Relaxed structures from a DFT study of a free-standing 1.13 nm thick (110) film of Al (Fm-3m); 8 atomic layers

They can include metastable forms, forms that only their symmetry keeps from distorting, and reference structures, such as a clean host or a free molecule. Many lattices were held, and may come from another functional.

A film (8 Al atoms), relaxed in PBEsol:
8
Lattice="2.8202 0 0 0 3.9884 0 0 0 24.9" pbc="T T F"
Al 1.41 1.994 7.457
Al 0 0 8.802
Al 1.41 1.994 10.282
Al 0 0 11.706
Al 1.41 1.994 13.194
Al 0 0 14.618
Al 1.41 1.994 16.098
Al 0 0 17.443

A film (8 Al atoms), relaxed in r2SCAN:
8
Lattice="2.8202 0 0 0 3.9884 0 0 0 24.9" pbc="T T F"
Al 1.41 1.994 7.535
Al 0 0 8.858
Al 1.41 1.994 10.317
Al 0 0 11.719
Al 1.41 1.994 13.181
Al 0 0 14.583
Al 1.41 1.994 16.042
Al 0 0 17.365
